Relaxed structures: Cmcm TiSi2(010) on P63/mmc K3Sb(0001)

12 cells of TiSi2(010) on 5 of K3Sb(0001), with [10-1] along [1-100]; the film is strained by +4.3% and +0.2% in the plane and −1.0% along its normal. The learned potential PET-MAD placed the film on the substrate, for up to three pairs of terminations. DFT then relaxed up to 6 Å on each side of the interface, with the rest of the substrate held and the rest of the film rigid, and the same atoms of each slab alone.

The interface (75 K, 25 Sb, 96 Si and 48 Ti atoms), relaxed in r2SCAN+rVV10:
244
Lattice="0 10.4444 0 -15.0752 -5.2222 0 0 0 51.84" pbc="T T F"
K -15.072 -1.74 6.707
K -9.042 -1.74 6.707
K -12.057 3.482 6.707
K -6.027 3.482 6.707
K -3.012 8.704 6.707
Sb -12.052 -3.476 8.439
Sb -15.067 1.746 8.439
Sb -9.037 1.746 8.439
Sb -3.007 1.746 8.439
Sb -6.022 6.968 8.439
K -12.056 -0.003 8.493
K -6.026 -0.003 8.493
K -15.071 5.22 8.493
K -9.041 5.22 8.493
K -3.011 5.22 8.493
K -9.054 -1.745 10.276
K -12.069 3.477 10.276
K -6.039 3.477 10.276
K -0.009 3.477 10.276
K -3.024 8.699 10.276
K -12.06 -3.482 12.05
K -9.045 1.741 12.05
K -3.015 1.741 12.05
K -6.03 6.963 12.05
K 0 6.963 12.05
Sb -9.045 -1.741 13.835
K -12.06 0 13.835
K -6.03 0 13.835
K 0 0 13.835
Sb -12.06 3.482 13.835
Sb -6.03 3.482 13.835
Sb 0 3.482 13.835
K -9.045 5.222 13.835
K -3.015 5.222 13.835
Sb -3.015 8.704 13.835
K -12.06 -3.482 15.621
K -9.045 1.741 15.621
K -3.015 1.741 15.621
K -6.03 6.963 15.621
K 0 6.963 15.621
K -9.045 -1.741 17.396
K -12.06 3.482 17.396
K -6.03 3.482 17.396
K 0 3.482 17.396
K -3.015 8.704 17.396
Sb -12.06 -3.482 19.182
K -12.06 0 19.182
K -6.03 0 19.182
K 0 0 19.182
Sb -9.045 1.741 19.182
Sb -3.015 1.741 19.182
K -9.045 5.222 19.182
K -3.015 5.222 19.182
Sb -6.03 6.963 19.182
Sb 0 6.963 19.182
K -9.045 -1.741 20.967
K -12.06 3.482 20.967
K -6.03 3.482 20.967
K 0 3.482 20.967
K -3.015 8.704 20.967
K -12.06 -3.482 22.743
K -9.045 1.741 22.743
K -3.015 1.741 22.743
K -6.03 6.963 22.743
K 0 6.963 22.743
Sb -9.045 -1.741 24.528
K -12.06 0 24.528
K -6.03 0 24.528
K 0 0 24.528
Sb -12.06 3.482 24.528
Sb -6.03 3.482 24.528
Sb 0 3.482 24.528
K -9.045 5.222 24.528
K -3.015 5.222 24.528
Sb -3.015 8.704 24.528
K -12.06 -3.482 26.314
K -9.045 1.741 26.314
K -3.015 1.741 26.314
K -6.03 6.963 26.314
K 0 6.963 26.314
K -8.902 -1.681 28.007
K -0.013 3.237 28.034
K -11.911 3.531 28.015
K -6.172 3.523 28.005
K -3.175 8.754 28.024
Sb -9.099 1.746 29.757
Sb -6.005 6.97 29.778
Sb -12.128 -3.563 29.976
Sb -2.958 1.648 29.999
K -12.06 0.024 30.561
K -6.167 0.031 30.645
K -8.962 5.232 30.589
K -3.025 5.229 30.613
Sb -0.006 6.873 30.679
K 0 10.265 30.828
K -15.051 -1.844 31.248
K -9.234 -1.676 31.258
K -11.792 3.444 31.284
K -5.892 3.538 31.254
K -3.325 8.675 31.286
Si -12.548 -3.804 32.79
Si -2.446 1.436 32.8
Ti -15.026 1.455 33.6
Si -7.614 6.571 33.646
Si -7.367 1.345 33.784
Ti -9.899 1.41 33.935
Ti -15.023 -3.813 33.981
Ti -12.506 -1.358 33.994
Si -12.475 1.393 34.037
Ti -4.8 1.383 34.006
Ti -2.474 3.887 33.995
Ti -10.167 6.623 33.986
Ti -5.097 6.591 33.957
Si -2.5 6.633 34.043
Ti -7.471 -1.273 34.078
Ti -7.504 3.98 34.061
Ti -12.521 4.154 34.067
Ti -2.445 9.406 34.067
Si -15.042 -1.231 34.421
Si -10.008 -1.22 34.447
Si -10.007 4.029 34.379
Si -4.979 3.985 34.413
Si -15.007 4.069 34.413
Si -4.949 -1.22 34.457
Si -13.739 0.186 35.814
Si -8.665 5.441 35.824
Si -1.224 7.867 35.833
Si -11.355 -2.59 35.895
Si -8.68 0.206 35.864
Si -3.628 0.18 35.925
Si -6.29 2.607 35.877
Si -1.302 2.605 35.852
Si -11.28 2.665 35.878
Si -3.68 5.365 35.865
Si -13.685 5.456 35.874
Si -6.285 7.807 35.891
Ti -11.243 0.091 36.544
Ti -13.79 2.75 36.547
Ti -1.177 5.306 36.534
Ti -8.787 -2.451 36.592
Ti -13.838 -2.435 36.596
Ti -6.19 0.047 36.577
Ti -1.137 0.044 36.599
Ti -8.786 2.777 36.59
Ti -3.781 2.762 36.605
Ti -11.187 5.277 36.591
Ti -6.177 5.253 36.597
Ti -3.722 7.942 36.564
Si -15.023 -3.811 38.527
Si -12.513 -3.804 38.532
Si -12.513 -1.186 38.523
Si -7.483 -1.203 38.535
Si -15.02 1.411 38.515
Si -12.511 1.416 38.538
Si -9.996 1.409 38.523
Si -7.485 1.408 38.538
Si -4.977 1.396 38.534
Si -2.46 1.403 38.537
Si -12.501 4.028 38.53
Si -7.484 4.019 38.535
Si -2.463 4.016 38.528
Si -9.993 6.637 38.529
Si -7.483 6.632 38.538
Si -4.971 6.626 38.529
Si -2.455 6.626 38.541
Si -2.454 9.228 38.529
Si -15.03 -1.192 38.554
Si -10.002 -1.192 38.552
Si -4.963 -1.214 38.553
Si -15.01 4.014 38.558
Si -9.991 4.024 38.565
Si -4.973 4.015 38.572
Ti -11.252 -2.508 40.519
Ti -13.765 0.103 40.519
Ti -8.74 0.103 40.519
Ti -3.715 0.103 40.519
Ti -11.252 2.715 40.519
Ti -6.227 2.715 40.519
Ti -1.202 2.715 40.519
Ti -13.765 5.326 40.519
Ti -8.74 5.326 40.519
Ti -3.715 5.326 40.519
Ti -6.227 7.937 40.519
Ti -1.202 7.937 40.519
Si -13.764 -2.508 41.105
Si -8.739 -2.508 41.105
Si -11.252 0.103 41.105
Si -6.226 0.103 41.105
Si -1.202 0.103 41.105
Si -13.764 2.714 41.105
Si -8.739 2.714 41.105
Si -3.714 2.714 41.105
Si -11.252 5.326 41.105
Si -6.226 5.325 41.105
Si -1.202 5.326 41.105
Si -3.714 7.937 41.105
Si -15.022 -3.815 42.718
Si -12.509 -1.204 42.718
Si -7.484 -1.204 42.718
Si -15.022 1.407 42.718
Si -9.997 1.407 42.718
Si -4.972 1.407 42.718
Si -12.509 4.018 42.718
Si -7.484 4.018 42.718
Si -2.459 4.018 42.718
Si -9.997 6.629 42.718
Si -4.972 6.629 42.718
Si -2.459 9.241 42.718
Ti -12.508 -3.817 43.184
Ti -15.021 -1.206 43.184
Ti -9.996 -1.206 43.184
Ti -4.971 -1.206 43.184
Ti -12.508 1.405 43.184
Ti -7.483 1.405 43.184
Ti -2.458 1.405 43.184
Ti -15.021 4.017 43.184
Ti -9.996 4.016 43.184
Ti -4.971 4.016 43.184
Ti -7.483 6.628 43.184
Ti -2.458 6.628 43.184
Si -13.767 -2.509 45.197
Si -11.25 -2.515 45.177
Si -8.742 -2.509 45.197
Si -13.763 0.096 45.177
Si -11.254 0.102 45.197
Si -8.737 0.096 45.177
Si -6.229 0.102 45.197
Si -3.712 0.096 45.177
Si -1.204 0.102 45.197
Si -13.767 2.713 45.197
Si -11.25 2.707 45.177
Si -8.742 2.713 45.197
Si -6.225 2.707 45.177
Si -3.717 2.713 45.197
Si -1.2 2.707 45.177
Si -13.763 5.318 45.177
Si -11.254 5.325 45.197
Si -8.737 5.318 45.177
Si -6.229 5.325 45.197
Si -3.712 5.318 45.177
Si -1.204 5.325 45.197
Si -6.225 7.929 45.177
Si -3.717 7.936 45.197
Si -1.2 7.93 45.177

The strained slab of Cmcm TiSi2(010) alone (96 Si and 48 Ti atoms), relaxed in r2SCAN+rVV10:
144
Lattice="0 10.4444 0 -15.0752 -5.2222 0 0 0 25.6" pbc="T T F"
Ti -15.025 -3.838 7.187
Ti -12.512 -1.226 7.186
Ti -7.487 -1.226 7.187
Ti -15.025 1.385 7.186
Ti -10 1.385 7.187
Ti -4.975 1.384 7.187
Ti -12.513 3.995 7.186
Ti -7.488 3.995 7.187
Ti -2.462 3.996 7.186
Ti -10 6.607 7.187
Ti -4.975 6.607 7.187
Ti -2.463 9.217 7.186
Si -12.512 -3.838 7.316
Si -15.025 -1.226 7.325
Si -10 -1.227 7.324
Si -4.975 -1.227 7.323
Si -12.512 1.384 7.312
Si -7.488 1.385 7.315
Si -2.463 1.385 7.315
Si -15.025 3.996 7.324
Si -10 3.996 7.323
Si -4.975 3.996 7.324
Si -7.487 6.607 7.315
Si -2.462 6.607 7.312
Si -11.257 -2.533 9.059
Si -13.767 0.081 9.059
Si -8.743 0.08 9.059
Si -3.718 0.08 9.059
Si -11.258 2.689 9.059
Si -6.232 2.689 9.059
Si -1.207 2.689 9.059
Si -13.768 5.302 9.06
Si -8.743 5.302 9.059
Si -3.717 5.303 9.059
Si -6.232 7.911 9.059
Si -1.208 7.911 9.059
Ti -13.77 -2.531 9.717
Ti -8.745 -2.531 9.717
Ti -11.255 0.078 9.717
Ti -6.231 0.078 9.717
Ti -1.205 0.078 9.717
Ti -13.77 2.691 9.717
Ti -8.745 2.691 9.717
Ti -3.72 2.691 9.717
Ti -11.256 5.3 9.717
Ti -6.23 5.3 9.717
Ti -1.205 5.3 9.717
Ti -3.72 7.913 9.717
Si -15.025 -3.838 11.676
Si -12.513 -3.838 11.697
Si -15.025 -1.227 11.697
Si -12.513 -1.227 11.676
Si -10 -1.227 11.697
Si -7.488 -1.227 11.676
Si -4.975 -1.227 11.697
Si -15.025 1.384 11.676
Si -12.513 1.384 11.696
Si -10 1.384 11.676
Si -7.488 1.384 11.697
Si -4.975 1.384 11.676
Si -2.462 1.384 11.697
Si -15.025 3.995 11.697
Si -12.513 3.995 11.676
Si -10 3.995 11.697
Si -7.488 3.995 11.676
Si -4.975 3.996 11.697
Si -2.463 3.995 11.676
Si -10 6.606 11.676
Si -7.488 6.606 11.697
Si -4.975 6.606 11.676
Si -2.462 6.607 11.697
Si -2.463 9.217 11.676
Ti -11.257 -2.532 13.661
Ti -13.769 0.079 13.661
Ti -8.744 0.079 13.661
Ti -3.719 0.079 13.661
Ti -11.257 2.69 13.661
Ti -6.231 2.69 13.661
Ti -1.206 2.69 13.661
Ti -13.769 5.301 13.661
Ti -8.744 5.301 13.661
Ti -3.719 5.301 13.661
Ti -6.231 7.912 13.661
Ti -1.206 7.912 13.661
Si -13.768 -2.532 14.246
Si -8.743 -2.532 14.246
Si -11.256 0.079 14.246
Si -6.231 0.079 14.246
Si -1.206 0.079 14.246
Si -13.768 2.69 14.246
Si -8.743 2.69 14.246
Si -3.718 2.69 14.246
Si -11.256 5.301 14.246
Si -6.231 5.301 14.246
Si -1.206 5.301 14.246
Si -3.718 7.912 14.246
Si -15.026 -3.84 15.86
Si -12.513 -1.228 15.86
Si -7.488 -1.228 15.86
Si -15.026 1.383 15.86
Si -10.001 1.383 15.86
Si -4.976 1.383 15.86
Si -12.513 3.994 15.86
Si -7.488 3.994 15.86
Si -2.463 3.994 15.86
Si -10.001 6.605 15.86
Si -4.976 6.605 15.86
Si -2.463 9.216 15.86
Ti -12.513 -3.841 16.326
Ti -15.025 -1.23 16.326
Ti -10 -1.23 16.326
Ti -4.975 -1.23 16.326
Ti -12.513 1.381 16.326
Ti -7.488 1.381 16.326
Ti -2.463 1.381 16.326
Ti -15.025 3.992 16.326
Ti -10 3.992 16.326
Ti -4.975 3.992 16.326
Ti -7.488 6.603 16.326
Ti -2.463 6.603 16.326
Si -13.771 -2.533 18.338
Si -11.254 -2.539 18.319
Si -8.746 -2.533 18.338
Si -13.767 0.072 18.319
Si -11.259 0.078 18.338
Si -8.742 0.072 18.319
Si -6.234 0.078 18.338
Si -3.717 0.072 18.319
Si -1.208 0.078 18.338
Si -13.771 2.689 18.338
Si -11.254 2.683 18.319
Si -8.746 2.689 18.338
Si -6.229 2.683 18.319
Si -3.721 2.689 18.338
Si -1.204 2.683 18.319
Si -13.767 5.294 18.319
Si -11.259 5.3 18.338
Si -8.742 5.294 18.319
Si -6.234 5.3 18.338
Si -3.717 5.294 18.319
Si -1.208 5.3 18.338
Si -6.229 7.905 18.319
Si -3.721 7.911 18.338
Si -1.204 7.905 18.319
